Relaxed surfaces of TaSr2Na3O6 (Fddd)

Miller indices refer to the conventional cell with roughly a = 6.7 Å, b = 9.7 Å, c = 20.1 Å. A slab's termination, or an adsorbate's site, needn't be the most stable one. Unless it was free, the lattice is the bulk crystal's, which may come from another functional.

A (103) slab with CO added as an adsorbate (CNa18O37Sr12Ta6), relaxed in RPBE with the first 46 atoms held:
74
Lattice="10.0006 0 0 0 14.783 0 0 0 21.1393" pbc="T T F"
Na 8.788 7.277 6.591
Na 6.212 14.668 6.591
Sr 1.308 0.047 6.739
O 3.749 0.058 6.749
O 4.303 5.016 6.722
O 1.251 7.45 6.749
Sr 3.692 7.439 6.739
O 0.697 12.407 6.722
Sr 3.818 2.528 6.808
Sr 1.182 9.92 6.808
Na 8.668 2.691 6.855
O 6.25 3.015 6.936
O 8.21 5.006 6.87
Na 1.173 5.057 6.925
O 6.248 7.001 6.892
Na 6.332 10.083 6.855
O 8.751 10.407 6.936
Na 3.828 12.448 6.925
O 6.79 12.397 6.87
O 8.752 14.392 6.892
Ta 6.252 4.993 7.161
Ta 8.749 12.384 7.161
O 1.309 2.602 7.27
O 3.691 9.994 7.27
O 6.222 5.026 9.058
O 8.779 12.417 9.058
Na 3.687 0.14 9.184
Na 1.313 7.531 9.184
Sr 8.817 0.218 9.314
O 1.268 0.518 9.25
Ta 1.326 2.577 9.32
O 3.368 2.577 9.32
Na 6.076 2.577 9.32
O 9.263 2.577 9.32
Sr 8.817 4.937 9.325
Sr 6.184 7.609 9.314
O 3.733 7.909 9.25
O 1.632 9.969 9.32
Ta 3.675 9.969 9.32
O 5.738 9.969 9.32
Na 8.925 9.969 9.32
Sr 6.184 12.328 9.325
O 1.268 4.636 9.389
O 3.733 12.028 9.389
Na 3.687 5.015 9.455
Na 1.313 12.406 9.455
O 6.239 0.106 9.585
O 8.752 7.535 9.556
O 1.314 2.563 11.379
Ta 8.754 7.597 11.447
O 3.688 9.963 11.373
Ta 6.285 0.125 11.48
Na 1.08 0.077 11.733
O 6.272 2.092 11.698
O 3.918 5.159 11.74
O 8.757 9.556 11.69
O 8.244 0.112 11.762
Na 8.683 2.416 11.793
O 8.778 5.566 11.774
O 0.713 7.549 11.8
Na 3.707 7.627 11.848
O 6.817 7.55 11.777
Na 6.315 9.862 11.795
Sr 1.187 10.037 11.834
O 6.269 12.904 11.751
O 4.33 0.102 11.921
Sr 3.837 2.477 11.907
O 1.248 12.487 11.883
Sr 3.688 12.491 11.907
Sr 1.172 5.137 11.994
Na 8.784 12.615 12.047
Na 6.463 5.291 12.322
C 3.871 5.005 13.107
O 3.166 5.878 13.71

A (103) slab with CO added as an adsorbate (CNa18O37Sr12Ta6), relaxed in RPBE with the first 46 atoms held:
74
Lattice="10.0006 0 0 0 14.783 0 0 0 21.1393" pbc="T T F"
Na 8.788 7.277 6.591
Na 6.212 14.668 6.591
Sr 1.308 0.047 6.739
O 3.749 0.058 6.749
O 4.303 5.016 6.722
O 1.251 7.45 6.749
Sr 3.692 7.439 6.739
O 0.697 12.407 6.722
Sr 3.818 2.528 6.808
Sr 1.182 9.92 6.808
Na 8.668 2.691 6.855
O 6.25 3.015 6.936
O 8.21 5.006 6.87
Na 1.173 5.057 6.925
O 6.248 7.001 6.892
Na 6.332 10.083 6.855
O 8.751 10.407 6.936
Na 3.828 12.448 6.925
O 6.79 12.397 6.87
O 8.752 14.392 6.892
Ta 6.252 4.993 7.161
Ta 8.749 12.384 7.161
O 1.309 2.602 7.27
O 3.691 9.994 7.27
O 6.222 5.026 9.058
O 8.779 12.417 9.058
Na 3.687 0.14 9.184
Na 1.313 7.531 9.184
Sr 8.817 0.218 9.314
O 1.268 0.518 9.25
Ta 1.326 2.577 9.32
O 3.368 2.577 9.32
Na 6.076 2.577 9.32
O 9.263 2.577 9.32
Sr 8.817 4.937 9.325
Sr 6.184 7.609 9.314
O 3.733 7.909 9.25
O 1.632 9.969 9.32
Ta 3.675 9.969 9.32
O 5.738 9.969 9.32
Na 8.925 9.969 9.32
Sr 6.184 12.328 9.325
O 1.268 4.636 9.389
O 3.733 12.028 9.389
Na 3.687 5.015 9.455
Na 1.313 12.406 9.455
O 6.231 0.11 9.587
O 8.784 7.531 9.581
O 1.286 2.536 11.362
O 3.706 9.965 11.374
Ta 6.262 0.123 11.482
Ta 8.761 7.607 11.474
Na 1.07 0.064 11.73
O 6.221 2.078 11.732
O 8.785 9.579 11.67
O 8.221 0.116 11.759
Na 8.627 2.424 11.79
O 3.816 5.317 11.758
O 8.74 5.579 11.788
O 6.809 7.635 11.8
Na 4.112 7.69 11.85
Sr 1.211 10.012 11.843
Na 6.4 9.971 11.781
O 6.256 12.895 11.756
O 4.294 0.091 11.898
Sr 3.761 2.458 11.921
O 0.679 7.534 11.944
O 1.242 12.476 11.887
Sr 3.678 12.487 11.908
Sr 1.171 5.069 12.014
Na 8.799 12.613 12.039
Na 6.523 5.501 12.629
C 4.033 5.198 13.099
O 3.19 4.416 13.691

A (103) slab with CO added as an adsorbate (CNa18O37Sr12Ta6), relaxed in RPBE with the first 46 atoms held:
74
Lattice="10.0006 0 0 0 14.783 0 0 0 21.1393" pbc="T T F"
Na 8.788 7.277 6.591
Na 6.212 14.668 6.591
Sr 1.308 0.047 6.739
O 3.749 0.058 6.749
O 4.303 5.016 6.722
O 1.251 7.45 6.749
Sr 3.692 7.439 6.739
O 0.697 12.407 6.722
Sr 3.818 2.528 6.808
Sr 1.182 9.92 6.808
Na 8.668 2.691 6.855
O 6.25 3.015 6.936
O 8.21 5.006 6.87
Na 1.173 5.057 6.925
O 6.248 7.001 6.892
Na 6.332 10.083 6.855
O 8.751 10.407 6.936
Na 3.828 12.448 6.925
O 6.79 12.397 6.87
O 8.752 14.392 6.892
Ta 6.252 4.993 7.161
Ta 8.749 12.384 7.161
O 1.309 2.602 7.27
O 3.691 9.994 7.27
O 6.222 5.026 9.058
O 8.779 12.417 9.058
Na 3.687 0.14 9.184
Na 1.313 7.531 9.184
Sr 8.817 0.218 9.314
O 1.268 0.518 9.25
Ta 1.326 2.577 9.32
O 3.368 2.577 9.32
Na 6.076 2.577 9.32
O 9.263 2.577 9.32
Sr 8.817 4.937 9.325
Sr 6.184 7.609 9.314
O 3.733 7.909 9.25
O 1.632 9.969 9.32
Ta 3.675 9.969 9.32
O 5.738 9.969 9.32
Na 8.925 9.969 9.32
Sr 6.184 12.328 9.325
O 1.268 4.636 9.389
O 3.733 12.028 9.389
Na 3.687 5.015 9.455
Na 1.313 12.406 9.455
O 6.231 0.114 9.588
O 8.785 7.531 9.575
O 1.293 2.546 11.368
O 3.712 9.962 11.376
Ta 6.263 0.126 11.483
Ta 8.76 7.609 11.467
Na 1.079 0.066 11.732
O 6.224 2.085 11.735
O 8.789 9.578 11.667
O 8.222 0.119 11.759
Na 8.625 2.425 11.795
O 3.855 5.228 11.774
O 8.734 5.575 11.777
O 6.81 7.637 11.786
Sr 1.221 10.003 11.843
Na 6.398 9.97 11.773
O 6.257 12.901 11.756
O 4.295 0.097 11.898
Sr 3.769 2.473 11.902
O 0.678 7.528 11.93
O 1.245 12.475 11.886
Sr 3.679 12.485 11.908
Sr 1.161 5.078 11.977
Na 4.175 7.676 11.98
Na 8.803 12.612 12.039
Na 6.482 5.484 12.546
C 3.719 5.066 13.133
O 4.455 5.797 13.858

A (103) slab with H2O added as an adsorbate (H2Na18O37Sr12Ta6), relaxed in RPBE with the first 46 atoms held:
75
Lattice="10.0006 0 0 0 14.783 0 0 0 21.1393" pbc="T T F"
Na 8.788 7.277 6.591
Na 6.212 14.668 6.591
Sr 1.308 0.047 6.739
O 3.749 0.058 6.749
O 4.303 5.016 6.722
O 1.251 7.45 6.749
Sr 3.692 7.439 6.739
O 0.697 12.407 6.722
Sr 3.818 2.528 6.808
Sr 1.182 9.92 6.808
Na 8.668 2.691 6.855
O 6.25 3.015 6.936
O 8.21 5.006 6.87
Na 1.173 5.057 6.925
O 6.248 7.001 6.892
Na 6.332 10.083 6.855
O 8.751 10.407 6.936
Na 3.828 12.448 6.925
O 6.79 12.397 6.87
O 8.752 14.392 6.892
Ta 6.252 4.993 7.161
Ta 8.749 12.384 7.161
O 1.309 2.602 7.27
O 3.691 9.994 7.27
O 6.222 5.026 9.058
O 8.779 12.417 9.058
Na 3.687 0.14 9.184
Na 1.313 7.531 9.184
Sr 8.817 0.218 9.314
O 1.268 0.518 9.25
Ta 1.326 2.577 9.32
O 3.368 2.577 9.32
Na 6.076 2.577 9.32
O 9.263 2.577 9.32
Sr 8.817 4.937 9.325
Sr 6.184 7.609 9.314
O 3.733 7.909 9.25
O 1.632 9.969 9.32
Ta 3.675 9.969 9.32
O 5.738 9.969 9.32
Na 8.925 9.969 9.32
Sr 6.184 12.328 9.325
O 1.268 4.636 9.389
O 3.733 12.028 9.389
Na 3.687 5.015 9.455
Na 1.313 12.406 9.455
O 6.227 0.114 9.581
O 8.762 7.565 9.657
O 1.376 2.508 11.329
O 3.683 9.93 11.375
Ta 6.25 0.139 11.479
Ta 8.672 7.734 11.536
Na 1.183 0.104 11.702
O 6.24 2.087 11.733
Na 3.891 7.476 11.735
O 8.718 9.649 11.674
O 6.221 12.886 11.749
O 8.196 0.089 11.78
Sr 3.818 2.593 11.825
O 8.504 5.544 11.766
O 6.739 7.639 11.838
Sr 1.219 10.039 11.849
Na 6.221 9.971 11.784
O 4.285 0.108 11.894
O 3.751 5.101 11.911
O 1.244 12.451 11.894
Sr 3.689 12.518 11.911
Na 8.779 12.632 12.046
Sr 1.323 4.998 12.054
Na 6.104 5.302 12.117
O 0.512 7.515 12.114
Na 8.7 2.369 12.197
H 8.81 5.05 12.601
O 9.586 4.04 13.613
H 9.363 4.191 14.541

A (103) slab with H2O added as an adsorbate (H2Na18O37Sr12Ta6), relaxed in RPBE with the first 46 atoms held:
75
Lattice="10.0006 0 0 0 14.783 0 0 0 21.1393" pbc="T T F"
Na 8.788 7.277 6.591
Na 6.212 14.668 6.591
Sr 1.308 0.047 6.739
O 3.749 0.058 6.749
O 4.303 5.016 6.722
O 1.251 7.45 6.749
Sr 3.692 7.439 6.739
O 0.697 12.407 6.722
Sr 3.818 2.528 6.808
Sr 1.182 9.92 6.808
Na 8.668 2.691 6.855
O 6.25 3.015 6.936
O 8.21 5.006 6.87
Na 1.173 5.057 6.925
O 6.248 7.001 6.892
Na 6.332 10.083 6.855
O 8.751 10.407 6.936
Na 3.828 12.448 6.925
O 6.79 12.397 6.87
O 8.752 14.392 6.892
Ta 6.252 4.993 7.161
Ta 8.749 12.384 7.161
O 1.309 2.602 7.27
O 3.691 9.994 7.27
O 6.222 5.026 9.058
O 8.779 12.417 9.058
Na 3.687 0.14 9.184
Na 1.313 7.531 9.184
Sr 8.817 0.218 9.314
O 1.268 0.518 9.25
Ta 1.326 2.577 9.32
O 3.368 2.577 9.32
Na 6.076 2.577 9.32
O 9.263 2.577 9.32
Sr 8.817 4.937 9.325
Sr 6.184 7.609 9.314
O 3.733 7.909 9.25
O 1.632 9.969 9.32
Ta 3.675 9.969 9.32
O 5.738 9.969 9.32
Na 8.925 9.969 9.32
Sr 6.184 12.328 9.325
O 1.268 4.636 9.389
O 3.733 12.028 9.389
Na 3.687 5.015 9.455
Na 1.313 12.406 9.455
O 6.22 0.155 9.563
O 8.788 7.51 9.571
O 1.314 2.553 11.368
O 3.68 9.93 11.375
Ta 6.209 0.21 11.456
Ta 8.78 7.522 11.465
Na 1.487 0.144 11.635
O 6.213 2.18 11.699
Na 3.623 7.474 11.668
O 6.83 7.497 11.748
O 8.784 9.487 11.734
O 4.228 0.179 11.845
O 8.144 0.191 11.791
Na 8.678 2.461 11.79
Sr 3.814 2.672 11.834
O 8.791 5.53 11.759
O 0.758 7.518 11.849
Sr 1.182 10.044 11.829
O 6.168 13.003 11.754
Sr 1.298 5.083 11.908
O 3.735 5.117 11.884
Na 6.115 9.677 11.897
O 1.314 12.534 11.925
Sr 3.716 12.484 11.928
Na 6.178 5.286 12.054
Na 9.097 12.995 12.5
H 8.034 10.646 12.727
H 6.998 11.923 12.706
O 7.514 11.289 13.306

A (103) slab with H2O added as an adsorbate (H2Na18O37Sr12Ta6), relaxed in RPBE with the first 46 atoms held:
75
Lattice="10.0006 0 0 0 14.783 0 0 0 21.1393" pbc="T T F"
Na 8.788 7.277 6.591
Na 6.212 14.668 6.591
Sr 1.308 0.047 6.739
O 3.749 0.058 6.749
O 4.303 5.016 6.722
O 1.251 7.45 6.749
Sr 3.692 7.439 6.739
O 0.697 12.407 6.722
Sr 3.818 2.528 6.808
Sr 1.182 9.92 6.808
Na 8.668 2.691 6.855
O 6.25 3.015 6.936
O 8.21 5.006 6.87
Na 1.173 5.057 6.925
O 6.248 7.001 6.892
Na 6.332 10.083 6.855
O 8.751 10.407 6.936
Na 3.828 12.448 6.925
O 6.79 12.397 6.87
O 8.752 14.392 6.892
Ta 6.252 4.993 7.161
Ta 8.749 12.384 7.161
O 1.309 2.602 7.27
O 3.691 9.994 7.27
O 6.222 5.026 9.058
O 8.779 12.417 9.058
Na 3.687 0.14 9.184
Na 1.313 7.531 9.184
Sr 8.817 0.218 9.314
O 1.268 0.518 9.25
Ta 1.326 2.577 9.32
O 3.368 2.577 9.32
Na 6.076 2.577 9.32
O 9.263 2.577 9.32
Sr 8.817 4.937 9.325
Sr 6.184 7.609 9.314
O 3.733 7.909 9.25
O 1.632 9.969 9.32
Ta 3.675 9.969 9.32
O 5.738 9.969 9.32
Na 8.925 9.969 9.32
Sr 6.184 12.328 9.325
O 1.268 4.636 9.389
O 3.733 12.028 9.389
Na 3.687 5.015 9.455
Na 1.313 12.406 9.455
O 6.217 0.16 9.581
O 8.788 7.489 9.562
O 1.31 2.547 11.371
O 3.665 9.947 11.363
Ta 6.235 0.239 11.47
Ta 8.775 7.526 11.458
Na 1.253 0.114 11.695
O 6.241 2.189 11.694
O 8.784 5.508 11.743
Na 3.797 7.498 11.701
O 8.792 9.484 11.658
O 8.173 0.17 11.796
Na 8.705 2.491 11.782
Sr 3.798 2.657 11.832
O 6.828 7.503 11.776
Sr 1.179 10.006 11.826
O 6.211 12.988 11.771
O 4.292 0.171 11.917
Sr 1.311 5.108 11.905
O 3.757 5.102 11.888
O 0.731 7.508 11.896
O 1.26 12.505 11.903
Sr 3.673 12.474 11.892
Na 6.218 5.26 12.044
Na 6.45 9.785 12.053
Na 8.881 12.704 12.237
H 6.558 12.262 12.95
O 6.898 11.567 13.699
H 6.655 11.93 14.563

A (103) slab with H2O added as an adsorbate (H2Na18O37Sr12Ta6), relaxed in RPBE with the first 46 atoms held:
75
Lattice="10.0006 0 0 0 14.783 0 0 0 21.1393" pbc="T T F"
Na 8.788 7.277 6.591
Na 6.212 14.668 6.591
Sr 1.308 0.047 6.739
O 3.749 0.058 6.749
O 4.303 5.016 6.722
O 1.251 7.45 6.749
Sr 3.692 7.439 6.739
O 0.697 12.407 6.722
Sr 3.818 2.528 6.808
Sr 1.182 9.92 6.808
Na 8.668 2.691 6.855
O 6.25 3.015 6.936
O 8.21 5.006 6.87
Na 1.173 5.057 6.925
O 6.248 7.001 6.892
Na 6.332 10.083 6.855
O 8.751 10.407 6.936
Na 3.828 12.448 6.925
O 6.79 12.397 6.87
O 8.752 14.392 6.892
Ta 6.252 4.993 7.161
Ta 8.749 12.384 7.161
O 1.309 2.602 7.27
O 3.691 9.994 7.27
O 6.222 5.026 9.058
O 8.779 12.417 9.058
Na 3.687 0.14 9.184
Na 1.313 7.531 9.184
Sr 8.817 0.218 9.314
O 1.268 0.518 9.25
Ta 1.326 2.577 9.32
O 3.368 2.577 9.32
Na 6.076 2.577 9.32
O 9.263 2.577 9.32
Sr 8.817 4.937 9.325
Sr 6.184 7.609 9.314
O 3.733 7.909 9.25
O 1.632 9.969 9.32
Ta 3.675 9.969 9.32
O 5.738 9.969 9.32
Na 8.925 9.969 9.32
Sr 6.184 12.328 9.325
O 1.268 4.636 9.389
O 3.733 12.028 9.389
Na 3.687 5.015 9.455
Na 1.313 12.406 9.455
O 6.226 0.13 9.584
O 8.791 7.514 9.633
O 3.714 9.978 11.347
O 1.306 2.55 11.371
Ta 6.259 0.162 11.48
Ta 8.692 7.539 11.528
Na 1.157 0.095 11.717
O 6.254 2.143 11.698
O 8.712 5.52 11.737
O 8.748 9.512 11.716
O 6.259 12.936 11.745
O 8.215 0.152 11.774
Na 8.667 2.469 11.785
Sr 3.822 2.609 11.835
O 6.756 7.535 11.808
Na 6.312 9.884 11.774
O 4.314 0.134 11.927
Sr 1.324 5.064 11.892
O 3.749 5.065 11.895
Sr 1.207 10.05 11.878
O 1.246 12.492 11.889
Sr 3.699 12.496 11.898
Na 6.206 5.207 12.008
Na 3.937 7.518 11.99
O 0.617 7.477 12.122
Na 8.787 12.668 12.055
H 1.494 7.837 13.27
O 2.253 8.269 13.865
H 2.042 8.063 14.787
